Relaxed structures from a DFT study of interstitial H near the interface of Si4O5N2 on Si(001)

They can include metastable forms and reference structures, such as a clean host or a free molecule. Learned potentials proposed many of the starting structures, and made any amorphous part.

A periodic cell (H7N22O54Si154, charge +1), relaxed in r2SCAN:
237
Lattice="11.5491 0 0 0 11.5491 0 -0.5436 -0.5228 28.8671" pbc="T T T"
O 10.915 7.309 0.139
O 0.48 11.249 0.197
O 3.334 11.292 0.305
Si 10.397 11.349 0.399
Si 9.318 3.911 0.513
Si 2.172 3.574 0.641
O 5.141 6.021 0.576
Si 4.573 7.536 0.632
Si 4.971 11.215 0.603
Si 5.159 3.295 0.802
Si 9.469 7.463 0.973
Si 2.272 7.588 0.993
Si 1.88 11.308 1.088
Si 9.887 1.825 1.615
O 5.551 8.059 1.831
Si 9.571 9.592 1.942
Si 5.452 5.238 2.024
Si 1.789 5.534 2.013
Si 5.38 1.456 2.109
Si 1.831 1.806 2.19
Si 9.382 5.535 2.217
H 8.459 1.522 2.337
Si 5.541 9.648 2.28
Si 1.831 9.409 2.379
Si 11.394 1.846 3.442
Si 7.377 5.62 3.389
Si 11.402 5.566 3.418
Si 7.621 9.653 3.37
Si 7.238 1.732 3.517
Si 3.638 5.569 3.5
Si 11.345 9.45 3.502
Si 3.637 1.726 3.654
Si 3.697 9.56 3.738
Si 7.498 7.614 4.7
Si 7.468 3.728 4.793
Si 11.349 7.499 4.81
Si 11.349 11.425 4.789
Si 3.67 3.7 4.915
Si 11.368 3.717 4.856
Si 3.692 7.512 4.878
Si 7.546 11.415 4.886
Si 3.616 11.435 5.055
Si 9.403 7.534 6.135
Si 9.472 -0.104 6.213
Si 1.725 3.689 6.247
Si 5.594 3.685 6.248
Si 9.414 3.701 6.179
Si 1.726 7.535 6.187
Si 5.634 7.556 6.183
Si 1.647 11.43 6.266
Si 5.606 11.412 6.265
Si 9.41 5.637 7.548
Si 1.692 9.469 7.544
Si 9.432 9.473 7.519
Si 1.71 1.783 7.616
Si 5.612 1.77 7.611
Si 9.443 1.795 7.585
Si 1.73 5.636 7.585
Si 5.631 5.642 7.572
Si 5.596 9.461 7.576
Si 3.662 1.756 8.932
Si 3.678 5.64 8.928
Si 11.343 5.636 8.935
Si 3.626 9.491 8.886
Si 7.526 9.49 8.919
Si 11.344 9.484 8.914
Si 7.525 1.762 8.955
Si 11.356 1.782 8.968
Si 7.524 5.632 8.957
Si -0.186 -0.16 10.318
Si 3.647 -0.167 10.29
Si 7.513 -0.159 10.328
Si -0.186 3.7 10.301
Si 3.672 3.682 10.268
Si 7.511 3.686 10.284
Si -0.187 7.589 10.283
Si 3.643 7.597 10.271
Si 7.521 7.583 10.289
Si 9.427 3.647 11.624
Si 1.76 3.662 11.642
Si 5.586 3.689 11.634
Si 9.45 7.609 11.638
Si 5.571 7.663 11.616
Si 1.752 -0.168 11.693
Si 5.553 -0.158 11.667
Si 9.445 -0.152 11.688
Si 1.732 7.562 11.667
Si 9.47 5.616 12.848
Si 5.526 5.699 12.852
Si 5.553 1.762 13.02
Si 1.743 5.589 12.97
Si 1.736 1.758 13.064
Si 9.434 1.764 13.06
Si 1.794 9.466 13.085
Si 5.605 9.527 13.116
Si 9.438 9.498 13.08
Si 7.504 5.779 14.046
Si -0.226 5.438 14.254
Si 3.683 5.677 14.313
Si -0.193 1.711 14.444
Si 7.47 1.727 14.384
Si 3.665 1.815 14.44
Si -0.162 9.423 14.401
Si 3.703 9.463 14.532
Si 7.545 9.63 14.519
Si 7.317 3.861 15.287
Si -0.135 7.366 15.526
Si 7.517 7.553 15.592
Si 3.602 3.811 15.749
Si -0.19 -0.236 15.81
Si 3.729 -0.097 15.82
Si -0.274 3.614 15.839
Si 3.723 7.477 15.876
Si 7.614 -0.011 16.059
Si 9.057 3.86 16.748
Si 5.613 4.447 16.803
Si 9.477 7.089 16.772
Si 5.768 6.801 16.95
Si 1.673 6.882 16.928
Si 1.74 0.178 17.026
H 1.721 1.676 17.032
Si 1.693 4.375 17.066
Si 5.575 -0.04 17.314
N 9.277 5.432 17.404
Si 9.675 -0.039 17.475
O 8.296 2.761 17.779
O 1.356 7.85 18.225
O 5.356 10.109 18.208
O 6.034 3.955 18.348
N 5.647 1.344 18.432
N 9.767 7.635 18.41
O 10.24 1.12 18.523
O 1.978 3.71 18.547
O 6.269 6.976 18.507
O 9.463 10.236 18.459
Si 6.896 2.601 18.61
Si 9.695 6.006 18.939
Si 1.84 -0.054 19.361
O 11.128 5.438 19.444
Si 9.378 8.936 19.419
N 3.555 -0.105 19.616
O 3.406 8.665 19.558
Si 4.42 9.936 19.551
Si 1.797 8.375 19.683
Si 4.536 1.318 19.794
N 1.042 1.487 19.948
Si 7.128 7.058 19.882
Si 10.863 1.326 20.027
Si 1.92 3.037 20.027
N 7.791 8.66 20.009
N 1.177 9.991 20.049
O 7.399 2.322 20.113
N 8.477 5.919 20.114
N 3.482 2.527 20.568
O 1.347 7.1 20.672
O 7.552 -0.303 20.798
Si 0.44 5.697 20.803
O 10.362 9.027 20.761
O 5.404 9.7 20.812
O 10.595 -0.001 20.905
O 10.139 2.509 20.875
H 6.14 6.827 20.936
O 1.321 4.293 20.968
Si 7.009 9.743 21.061
Si 7.045 1.182 21.235
Si -0.112 10.198 21.172
N 5.364 1.156 21.348
Si 9.007 5.639 21.717
N 10.742 5.86 22.013
H 2.89 0.537 22.091
Si 3.877 1.62 22.072
Si 9.25 2.673 22.245
O 8.613 4.154 22.221
O 8.002 1.645 22.454
O 8.102 6.69 22.556
O 7.314 9.274 22.598
O 0.537 10.38 22.66
Si 7.231 7.817 23.301
O 5.645 7.421 23.355
O 10.19 2.458 23.535
O 3.951 2.059 23.645
H 1.288 4.755 23.703
Si 10.962 6.159 23.695
O 10.81 7.745 24.042
Si 1.018 10.9 24.143
H 7.072 4.388 24.325
N 0.869 5.469 24.285
O 3.232 8.098 24.32
O 2.53 -0.07 24.361
O 9.657 5.537 24.457
O 0.075 0.57 24.615
Si 4.709 7.515 24.669
Si 3.586 1.046 24.903
Si 10.506 1.686 24.91
N 7.837 7.754 24.906
N 0.885 9.495 25.109
N 7.113 4.953 25.163
Si 8.387 6.093 25.298
Si 10.911 8.765 25.301
O 9.791 9.927 25.347
O 4.922 0.286 25.419
O 4.6 6.034 25.368
Si 2.203 8.517 25.525
O 9.225 0.943 25.579
N 5.383 8.625 25.803
O 11.03 2.804 25.946
Si 1.356 5.569 25.934
Si 7.064 8.84 26.012
N 7.282 10.564 25.996
O 3.027 1.952 26.127
Si 5.735 5.151 26.155
O 1.818 7.093 26.204
Si 8.916 11.02 26.174
O 2.47 4.477 26.377
Si 5.947 -0.073 26.636
O 2.967 9.392 26.64
O 10.87 7.946 26.695
N 5.093 3.678 26.787
N 8.868 6.175 26.927
Si 3.395 3.295 26.989
N 0.011 5.287 26.98
Si 4.461 9.107 27.15
O 6.504 1.302 27.303
Si -0.401 3.653 27.302
O 6.292 6.034 27.414
Si 10.458 6.538 27.395
O 7.447 8.397 27.538
O 9.275 10.967 27.765
Si 6.06 2.748 27.917
Si 7.622 6.812 27.923
N 5.121 10.539 27.867
O 0.651 2.851 28.226
O 9.833 3.675 28.212
O 4.383 7.904 28.215
O 7.391 3.437 28.529
H 1.202 7.326 28.512
N 3.158 2.999 28.707

A periodic cell (H7N22O54Si154, charge -1), relaxed in r2SCAN:
237
Lattice="11.5491 0 0 0 11.5491 0 -0.5436 -0.5228 28.8671" pbc="T T T"
O 10.877 7.322 0.164
O 0.417 11.331 0.283
O 3.315 11.315 0.329
Si 10.321 11.427 0.513
Si 2.24 3.56 0.642
Si 9.06 3.819 0.576
O 5.181 6.048 0.601
Si 4.959 11.271 0.627
Si 4.577 7.545 0.67
Si 5.306 3.337 0.774
Si 9.44 7.434 1.023
Si 2.278 7.584 1.03
Si 1.856 11.35 1.119
H 7.693 3.537 1.373
Si 9.628 1.807 1.803
O 5.566 8.096 1.841
Si 5.512 5.249 2.043
Si 1.814 5.517 2.029
Si 9.548 9.58 1.956
Si 5.551 1.496 2.091
Si 1.873 1.83 2.223
Si 9.393 5.487 2.217
Si 5.551 9.684 2.296
Si 1.825 9.425 2.387
Si 7.643 1.712 3.232
Si 11.393 1.842 3.405
Si 7.425 5.628 3.424
Si 11.411 5.567 3.415
Si 7.631 9.664 3.409
Si 3.675 5.568 3.502
Si 11.339 9.454 3.514
Si 3.752 1.734 3.592
Si 3.701 9.573 3.742
Si 7.521 3.647 4.707
Si 7.513 7.618 4.719
Si 7.604 -0.045 4.824
Si 11.401 3.702 4.843
Si 11.373 7.496 4.812
Si 11.392 11.448 4.787
Si 3.724 3.686 4.902
Si 3.716 7.518 4.877
Si 3.672 -0.082 5.037
Si 9.433 3.702 6.148
Si 9.426 7.54 6.141
Si 1.698 -0.109 6.249
Si 9.5 -0.103 6.193
Si 1.766 3.687 6.223
Si 5.672 3.673 6.201
Si 1.752 7.543 6.188
Si 5.656 7.566 6.193
Si 5.681 11.43 6.222
Si 5.665 5.626 7.546
Si 9.436 5.629 7.534
Si 1.735 9.483 7.537
Si 9.467 9.485 7.513
Si 1.741 1.789 7.607
Si 5.641 1.774 7.59
Si 9.472 1.8 7.566
Si 1.764 5.63 7.571
Si 5.63 9.49 7.558
Si 3.695 1.762 8.92
Si 7.552 1.767 8.941
Si 3.715 5.638 8.913
Si 7.55 5.634 8.946
Si 11.371 5.636 8.921
Si 3.666 9.503 8.88
Si 7.556 9.497 8.91
Si 11.379 9.494 8.905
Si -0.168 1.788 8.955
Si -0.16 -0.151 10.312
Si 3.671 -0.157 10.288
Si 7.538 -0.151 10.321
Si -0.161 3.703 10.294
Si 3.697 3.685 10.262
Si 7.535 3.688 10.277
Si -0.157 7.593 10.27
Si 3.675 7.601 10.257
Si 7.546 7.588 10.279
Si 1.783 3.668 11.639
Si 5.609 3.693 11.633
Si 9.45 3.653 11.619
Si 9.478 7.615 11.628
Si 5.597 7.667 11.612
Si 1.775 -0.16 11.691
Si 5.577 -0.151 11.665
Si 9.47 -0.146 11.684
Si 1.761 7.567 11.658
Si 9.492 5.623 12.845
Si 5.547 5.704 12.854
Si 5.571 1.767 13.023
Si 1.765 5.596 12.967
Si 1.755 1.765 13.065
Si 9.453 1.77 13.06
Si 1.812 9.471 13.084
Si 5.625 9.532 13.115
Si 9.46 9.503 13.077
Si 7.527 5.783 14.046
Si -0.204 5.449 14.256
Si 3.702 5.682 14.317
Si -0.175 1.72 14.448
Si 7.489 1.733 14.388
Si 3.68 1.821 14.445
Si -0.144 9.43 14.407
Si 3.72 9.469 14.533
Si 7.566 9.633 14.519
Si 7.335 3.868 15.292
Si -0.12 7.373 15.538
Si 7.536 7.557 15.595
Si -0.182 -0.225 15.82
Si 3.735 -0.093 15.827
Si -0.259 3.623 15.844
Si 3.615 3.817 15.757
Si 3.736 7.484 15.882
Si 7.624 -0.006 16.067
Si 9.07 3.867 16.757
Si 5.628 4.453 16.806
Si 9.49 7.091 16.784
Si 1.686 6.891 16.944
Si 1.747 0.176 17.043
Si 5.784 6.807 16.95
H 1.735 1.675 17.063
Si 1.705 4.38 17.079
Si 5.58 -0.035 17.322
N 9.288 5.436 17.421
Si 9.682 -0.027 17.49
O 8.304 2.769 17.789
O 1.366 7.856 18.246
O 5.359 10.117 18.221
N 5.649 1.351 18.442
O 6.043 3.962 18.355
N 9.771 7.64 18.425
O 10.237 1.133 18.548
O 6.284 6.982 18.509
O 9.477 10.242 18.471
Si 6.902 2.606 18.617
O 1.98 3.712 18.564
Si 9.696 6.012 18.959
Si 1.838 -0.052 19.382
Si 9.382 8.942 19.431
O 11.128 5.447 19.469
N 3.557 -0.098 19.625
O 3.408 8.673 19.579
Si 4.423 9.945 19.564
Si 1.799 8.379 19.709
Si 4.538 1.326 19.805
Si 7.131 7.067 19.893
N 1.038 1.491 19.969
Si 1.917 3.042 20.045
N 7.792 8.672 20.017
Si 10.859 1.331 20.055
O 7.406 2.325 20.12
N 8.476 5.926 20.13
N 1.18 9.995 20.084
N 3.479 2.527 20.584
O 1.347 7.103 20.694
O 7.555 -0.295 20.808
Si 0.432 5.703 20.835
O 10.362 9.028 20.775
O 5.408 9.712 20.823
O 10.585 -0.005 20.91
O 10.15 2.506 20.927
H 6.128 6.84 20.933
O 1.315 4.296 20.985
Si 7.014 9.751 21.079
Si 7.049 1.191 21.247
Si -0.12 10.201 21.203
N 5.368 1.166 21.355
Si 8.996 5.654 21.744
N 10.732 5.873 22.038
H 2.907 0.51 22.088
Si 3.876 1.609 22.088
O 8.607 4.16 22.23
Si 9.25 2.683 22.296
O 7.998 1.653 22.47
O 8.072 6.712 22.548
O 7.32 9.285 22.61
O 0.494 10.398 22.697
Si 7.209 7.83 23.328
O 5.614 7.471 23.355
O 10.159 2.473 23.605
O 3.931 2.048 23.653
Si 10.937 6.164 23.733
H 1.147 4.644 23.797
O 10.79 7.752 24.071
Si 0.963 10.912 24.196
H 7.067 4.38 24.309
N 0.822 5.444 24.325
O 3.19 8.117 24.329
O 2.474 -0.052 24.361
O 9.609 5.546 24.448
O 0.024 0.583 24.674
Si 4.672 7.537 24.675
Si 3.553 1.036 24.92
N 7.811 7.757 24.926
Si 10.441 1.69 24.998
N 7.066 4.986 25.116
N 0.845 9.497 25.143
O 4.555 6.045 25.331
Si 8.352 6.09 25.322
O 4.874 0.232 25.396
Si 10.875 8.758 25.353
O 9.76 9.919 25.43
Si 2.161 8.503 25.547
O 9.152 0.913 25.593
N 5.346 8.623 25.823
Si 1.3 5.535 25.99
Si 7.029 8.825 26.05
N 7.246 10.542 26.027
O 3.002 1.944 26.134
O 10.897 2.791 26.069
Si 5.692 5.159 26.118
O 1.765 7.072 26.2
Si 8.87 11.012 26.258
O 2.446 4.469 26.393
Si 5.896 -0.095 26.637
N 5.063 3.677 26.703
O 10.847 7.908 26.718
O 2.926 9.371 26.663
N 8.835 6.155 26.944
Si 3.388 3.291 27.001
N -0.036 5.25 27.043
O 6.429 1.291 27.25
Si 4.423 9.101 27.179
O 6.25 6.053 27.367
Si 10.421 6.509 27.438
Si -0.47 3.618 27.456
O 7.423 8.372 27.563
Si 6.125 2.802 27.805
O 9.225 11.005 27.842
N 5.078 10.534 27.874
O 7.564 3.479 28.041
Si 7.586 6.778 27.954
O 0.753 2.856 28.195
O 4.354 7.892 28.227
O 9.903 3.612 28.518
H 1.211 7.303 28.542
N 3.24 2.996 28.72

A periodic cell (H7N22O54Si154, charge +1), relaxed in HSE06:
237
Lattice="11.5491 0 0 0 11.5491 0 -0.5436 -0.5228 28.8671" pbc="T T T"
O 10.901 7.26 0.148
O 0.406 11.289 0.32
O 3.312 11.291 0.346
Si 9.241 4.169 0.384
Si 10.324 11.299 0.521
O 5.143 6.025 0.589
Si 4.954 11.234 0.628
Si 2.175 3.569 0.669
Si 4.577 7.54 0.651
Si 5.146 3.282 0.804
H 9.478 2.663 1.009
Si 9.461 7.44 0.975
Si 2.281 7.577 1.029
Si 1.859 11.314 1.138
O 5.56 8.059 1.842
Si 5.444 5.226 2.025
Si 1.82 5.519 2.046
Si 9.566 9.522 2.004
Si 5.466 1.454 2.119
Si 9.586 1.47 2.075
Si 1.855 1.804 2.227
Si 9.391 5.543 2.26
Si 5.54 9.646 2.294
Si 1.836 9.398 2.406
Si 7.522 1.68 3.33
Si 11.436 5.526 3.439
Si 7.368 5.565 3.41
Si 7.612 9.621 3.409
Si 11.434 1.813 3.505
Si 3.66 5.553 3.531
Si 11.361 9.417 3.542
Si 3.702 1.707 3.644
Si 3.707 9.545 3.758
Si 7.505 7.573 4.712
Si 7.501 3.633 4.761
Si 11.36 7.463 4.836
Si 11.38 11.388 4.84
Si 3.705 3.67 4.926
Si 11.383 3.689 4.898
Si 3.709 7.498 4.896
Si 7.572 11.432 4.864
Si 3.649 11.428 5.064
Si 5.643 3.651 6.235
Si 9.415 3.679 6.189
Si 1.745 7.506 6.204
Si 5.649 7.528 6.201
Si 9.408 7.504 6.151
Si 9.478 11.419 6.22
Si 1.76 3.669 6.259
Si 1.69 11.405 6.288
Si 5.65 11.396 6.255
Si 9.445 9.45 7.527
Si 5.631 1.746 7.612
Si 1.729 1.762 7.629
Si 9.457 1.771 7.591
Si 1.753 5.609 7.601
Si 5.653 5.605 7.571
Si 9.421 5.61 7.561
Si 1.717 9.443 7.557
Si 5.621 9.451 7.573
Si 3.683 1.736 8.935
Si 3.705 5.616 8.934
Si 11.359 5.615 8.941
Si 3.654 9.469 8.89
Si 7.542 9.47 8.927
Si 11.36 9.466 8.916
Si 7.539 1.741 8.96
Si 11.369 1.763 8.973
Si 7.536 5.612 8.966
Si -0.172 -0.179 10.321
Si 3.663 -0.187 10.293
Si 7.528 -0.178 10.332
Si -0.171 3.68 10.305
Si 3.689 3.66 10.272
Si 7.526 3.665 10.288
Si -0.171 7.571 10.284
Si 3.664 7.577 10.272
Si 7.535 7.566 10.295
Si 1.774 3.647 11.642
Si 9.441 3.631 11.625
Si 5.602 3.669 11.636
Si 5.587 7.649 11.621
Si 9.466 7.596 11.639
Si 1.766 -0.184 11.694
Si 5.568 -0.175 11.67
Si 9.46 -0.167 11.691
Si 1.749 7.547 11.665
Si 9.485 5.603 12.844
Si 5.538 5.68 12.848
Si 5.566 1.746 13.021
Si 1.757 5.575 12.967
Si 1.748 1.745 13.062
Si 9.446 1.75 13.06
Si 1.804 9.451 13.087
Si 5.618 9.512 13.119
Si 9.45 9.485 13.083
Si 7.517 5.766 14.036
Si -0.212 5.43 14.251
Si 3.697 5.661 14.306
Si -0.182 1.705 14.442
Si 7.482 1.715 14.383
Si 3.676 1.804 14.437
Si -0.151 9.414 14.405
Si 3.713 9.45 14.53
Si 7.557 9.62 14.521
Si 7.329 3.853 15.28
Si -0.125 7.355 15.528
Si 7.529 7.535 15.581
Si 3.611 3.8 15.742
Si -0.185 -0.237 15.808
Si 3.733 -0.107 15.816
Si -0.266 3.61 15.834
Si 3.738 7.459 15.864
Si 7.618 -0.017 16.061
Si 9.062 3.854 16.747
Si 5.622 4.441 16.788
Si 9.481 7.069 16.767
Si 5.782 6.79 16.942
Si 1.691 6.866 16.918
Si 1.745 0.191 17.016
H 1.729 1.691 17.002
Si 1.702 4.367 17.057
Si 5.572 -0.039 17.315
N 9.283 5.42 17.414
Si 9.679 -0.039 17.474
O 8.291 2.75 17.765
O 1.393 7.828 18.221
O 5.352 10.118 18.212
O 6.034 3.948 18.331
N 5.64 1.347 18.426
N 9.753 7.631 18.401
O 9.47 10.229 18.444
O 10.235 1.11 18.538
O 1.97 3.714 18.545
O 6.282 6.977 18.497
Si 6.893 2.597 18.598
Si 9.686 6.01 18.946
Si 1.84 -0.046 19.351
Si 9.381 8.937 19.407
O 11.114 5.451 19.464
N 3.552 -0.097 19.612
O 3.416 8.672 19.571
Si 4.421 9.948 19.555
Si 1.811 8.373 19.676
Si 4.53 1.327 19.787
N 1.038 1.491 19.944
Si 7.13 7.075 19.876
Si 10.864 1.315 20.038
Si 1.911 3.045 20.023
N 7.794 8.676 20.006
N 1.184 9.99 20.028
O 7.395 2.323 20.101
N 8.473 5.938 20.125
N 3.472 2.53 20.564
O 1.35 7.108 20.672
O 10.374 9.023 20.74
O 7.551 -0.291 20.813
Si 0.436 5.714 20.81
O 5.409 9.717 20.812
O 10.616 -0.014 20.913
O 10.14 2.482 20.908
H 6.135 6.855 20.93
O 1.312 4.304 20.965
Si 7.011 9.755 21.06
Si 7.034 1.195 21.228
Si -0.096 10.183 21.159
N 5.356 1.169 21.336
Si 9.005 5.657 21.725
N 10.738 5.899 22.025
H 2.891 0.532 22.085
Si 3.869 1.621 22.062
O 8.634 4.165 22.218
Si 9.237 2.673 22.261
O 7.971 1.669 22.454
O 8.083 6.69 22.572
O 7.316 9.279 22.593
O 0.559 10.342 22.648
Si 7.219 7.831 23.305
O 5.631 7.454 23.363
O 3.947 2.052 23.637
O 10.135 2.447 23.578
H 1.284 4.818 23.686
Si 10.942 6.195 23.708
O 10.771 7.772 24.09
Si 1.013 10.884 24.128
H 7.062 4.402 24.335
N 0.849 5.503 24.288
O 3.225 8.122 24.337
O 2.511 -0.059 24.357
O 9.64 5.558 24.46
O 0.039 0.537 24.57
Si 4.704 7.546 24.68
Si 3.575 1.049 24.898
Si 10.507 1.665 24.93
N 7.818 7.776 24.914
N 0.877 9.499 25.123
N 7.096 4.976 25.165
Si 8.369 6.116 25.296
O 4.904 0.289 25.432
O 4.59 6.063 25.367
Si 10.906 8.777 25.356
Si 2.196 8.522 25.543
O 9.787 9.929 25.493
O 9.258 0.946 25.677
N 5.374 8.65 25.822
O -0.441 2.77 25.939
Si 1.342 5.58 25.932
Si 7.055 8.866 26.026
N 7.277 10.589 26.044
O 3.019 1.963 26.115
Si 5.717 5.178 26.15
O 1.816 7.095 26.216
Si 8.907 11.04 26.288
O 2.438 4.476 26.374
Si 5.923 -0.057 26.657
O 10.894 7.937 26.736
O 2.955 9.39 26.662
N 5.057 3.708 26.772
N 8.858 6.191 26.927
Si 3.369 3.302 26.985
N -0.006 5.279 26.97
Si 4.45 9.121 27.174
O 6.474 1.335 27.3
Si -0.383 3.639 27.282
O 6.282 6.06 27.406
Si 10.453 6.529 27.401
O 7.446 8.413 27.547
Si 6.008 2.778 27.894
Si 7.612 6.83 27.917
N 5.098 10.556 27.887
O 9.201 11.024 27.898
O 9.788 3.621 28.112
O 4.375 7.92 28.238
O 0.612 2.88 28.286
O 7.322 3.551 28.458
H 1.196 7.281 28.548
N 3.143 2.99 28.703

A periodic cell (H7N22O54Si154, net moment 1 μB), relaxed in HSE06:
237
Lattice="11.5491 0 0 0 11.5491 0 -0.5436 -0.5228 28.8671" pbc="T T T"
O 10.93 7.302 0.144
O 0.544 11.154 0.169
O 3.362 11.269 0.338
Si 10.474 11.374 0.393
Si 9.366 3.859 0.496
O 5.145 6.025 0.609
Si 4.994 11.224 0.643
Si 2.165 3.563 0.666
Si 4.58 7.538 0.677
Si 5.143 3.282 0.828
Si 9.494 7.459 0.994
Si 2.281 7.576 1.05
Si 1.903 11.285 1.103
Si 10.01 1.827 1.528
O 5.569 8.062 1.861
Si 9.596 9.608 1.946
Si 5.456 5.228 2.046
Si 1.798 5.516 2.054
Si 5.388 1.459 2.157
Si 1.827 1.786 2.208
Si 9.393 5.503 2.208
Si 5.565 9.648 2.313
Si 1.844 9.405 2.421
H 8.496 1.657 2.476
Si 11.389 1.838 3.422
Si 7.392 5.595 3.406
Si 11.397 5.555 3.437
Si 7.648 9.659 3.395
Si 7.273 1.739 3.527
Si 3.647 5.553 3.53
Si 11.347 9.449 3.527
Si 3.635 1.7 3.652
Si 3.715 9.552 3.767
Si 7.504 7.605 4.703
Si 7.425 3.708 4.828
Si 11.348 7.491 4.822
Si 11.334 11.434 4.798
Si 3.667 3.673 4.929
Si 11.352 3.694 4.858
Si 3.698 7.501 4.899
Si 7.513 11.427 4.908
Si 3.617 11.43 5.08
Si 9.399 7.524 6.147
Si 9.451 -0.112 6.215
Si 1.713 3.677 6.248
Si 9.393 3.691 6.181
Si 1.725 7.526 6.199
Si 5.64 7.546 6.2
Si 5.581 3.692 6.279
Si 1.636 11.421 6.271
Si 5.604 11.388 6.292
Si 9.424 9.469 7.525
Si 1.704 1.773 7.622
Si 5.604 1.76 7.62
Si 9.435 1.787 7.589
Si 1.722 5.623 7.591
Si 5.611 5.64 7.597
Si 9.403 5.623 7.554
Si 5.581 9.448 7.6
Si 1.685 9.463 7.552
Si 3.655 1.748 8.937
Si 3.663 5.64 8.947
Si 11.335 5.629 8.94
Si 3.613 9.477 8.902
Si 7.52 9.479 8.928
Si 11.335 9.477 8.918
Si 7.519 1.754 8.961
Si 11.348 1.774 8.972
Si 7.516 5.625 8.964
Si -0.191 -0.167 10.322
Si 3.639 -0.174 10.297
Si 7.508 -0.167 10.333
Si -0.19 3.692 10.304
Si 3.665 3.674 10.273
Si 7.508 3.677 10.288
Si -0.194 7.582 10.288
Si 3.624 7.591 10.289
Si 7.515 7.575 10.296
Si 9.423 3.641 11.626
Si 1.754 3.657 11.646
Si 5.582 3.68 11.634
Si 9.445 7.604 11.642
Si 5.563 7.658 11.618
Si 1.745 -0.174 11.699
Si 5.548 -0.165 11.67
Si 9.441 -0.159 11.692
Si 1.718 7.558 11.68
Si 9.469 5.61 12.849
Si 5.522 5.69 12.848
Si 5.55 1.756 13.02
Si 1.738 5.583 12.975
Si 1.732 1.755 13.066
Si 9.431 1.759 13.061
Si 1.785 9.462 13.094
Si 5.601 9.52 13.119
Si 9.433 9.492 13.085
Si 7.5 5.773 14.039
Si -0.229 5.434 14.257
Si 3.684 5.669 14.309
Si -0.197 1.711 14.445
Si 7.468 1.723 14.383
Si 3.662 1.81 14.438
Si -0.169 9.42 14.408
Si 3.699 9.455 14.533
Si 7.54 9.624 14.521
Si 7.319 3.86 15.284
Si -0.136 7.361 15.531
Si 7.518 7.542 15.586
Si 3.603 3.806 15.743
Si -0.195 -0.234 15.81
Si 3.724 -0.101 15.816
Si -0.276 3.614 15.838
Si 3.73 7.464 15.87
Si 7.608 -0.013 16.059
Si 9.055 3.861 16.748
Si 5.613 4.443 16.794
Si 9.473 7.077 16.772
Si 1.682 6.871 16.92
Si 1.737 0.191 17.018
H 1.718 1.69 17.008
Si 5.776 6.793 16.95
Si 1.696 4.369 17.058
Si 5.565 -0.037 17.314
N 9.279 5.427 17.415
Si 9.671 -0.038 17.474
O 8.286 2.755 17.766
O 1.385 7.835 18.223
O 5.349 10.118 18.21
O 6.027 3.946 18.338
N 5.637 1.346 18.427
N 9.754 7.636 18.406
O 9.46 10.232 18.449
O 10.235 1.112 18.532
O 1.977 3.71 18.543
O 6.285 6.973 18.504
Si 6.889 2.596 18.599
Si 9.692 6.013 18.947
Si 1.841 -0.048 19.352
Si 9.38 8.94 19.415
O 11.125 5.454 19.455
N 3.553 -0.099 19.613
O 3.414 8.672 19.567
Si 4.42 9.946 19.554
Si 1.808 8.374 19.678
Si 4.533 1.323 19.791
N 1.042 1.491 19.941
Si 7.136 7.067 19.884
Si 10.866 1.319 20.03
Si 1.919 3.042 20.022
N 7.795 8.671 20.013
N 1.185 9.991 20.033
O 7.396 2.313 20.099
N 8.482 5.933 20.126
N 3.478 2.527 20.568
O 1.354 7.105 20.671
O 10.375 9.032 20.745
O 7.551 -0.301 20.82
Si 0.442 5.707 20.808
O 5.407 9.712 20.81
O 10.615 -0.008 20.905
O 10.141 2.49 20.889
H 6.14 6.842 20.933
O 1.321 4.301 20.959
Si 7.009 9.745 21.07
Si 7.041 1.188 21.231
Si -0.094 10.192 21.167
N 5.362 1.166 21.337
Si 9.015 5.651 21.73
N 10.75 5.875 22.021
H 2.895 0.535 22.088
Si 3.879 1.619 22.071
O 8.633 4.159 22.214
Si 9.251 2.673 22.254
O 7.988 1.665 22.449
O 8.094 6.693 22.56
O 7.305 9.266 22.6
O 0.564 10.369 22.649
Si 7.225 7.816 23.316
O 5.642 7.423 23.373
O 10.175 2.449 23.55
O 3.969 2.046 23.642
H 1.29 4.758 23.706
Si 10.968 6.164 23.709
O 10.824 7.746 24.057
Si 1.032 10.895 24.138
N 0.873 5.468 24.29
O 3.248 8.093 24.341
O 2.534 -0.056 24.358
H 7.086 4.379 24.36
O 9.65 5.55 24.448
O 0.075 0.559 24.585
Si 4.723 7.512 24.701
Si 3.602 1.045 24.913
Si 10.518 1.674 24.919
N 7.831 7.759 24.915
N 0.903 9.493 25.106
N 7.125 4.959 25.185
Si 8.392 6.105 25.31
Si 10.929 8.765 25.316
O 9.8 9.915 25.35
O 4.924 0.269 25.431
O 4.625 6.033 25.394
Si 2.217 8.513 25.54
O 9.246 0.926 25.591
N 5.387 8.623 25.834
O -0.48 2.783 25.945
Si 1.366 5.565 25.941
Si 7.066 8.841 26.036
N 7.292 10.563 26.017
O 3.055 1.964 26.125
Si 5.754 5.15 26.189
O 1.829 7.087 26.205
Si 8.933 11.006 26.192
O 2.48 4.474 26.377
Si 5.948 -0.081 26.658
O 10.901 7.945 26.703
O 2.976 9.383 26.656
N 5.105 3.684 26.82
N 8.886 6.204 26.926
Si 3.406 3.3 27.01
N 0.016 5.286 26.968
Si 4.465 9.103 27.187
O 6.485 1.301 27.309
Si -0.403 3.654 27.297
O 6.321 6.032 27.44
Si 10.476 6.541 27.404
O 7.455 8.396 27.553
O 9.32 10.936 27.764
Si 7.649 6.816 27.943
N 5.13 10.534 27.892
Si 6.059 2.739 27.956
O 9.787 3.705 28.126
O 0.629 2.883 28.258
O 4.374 7.905 28.252
O 7.395 3.394 28.578
H 1.223 7.296 28.56
N 3.149 2.997 28.718
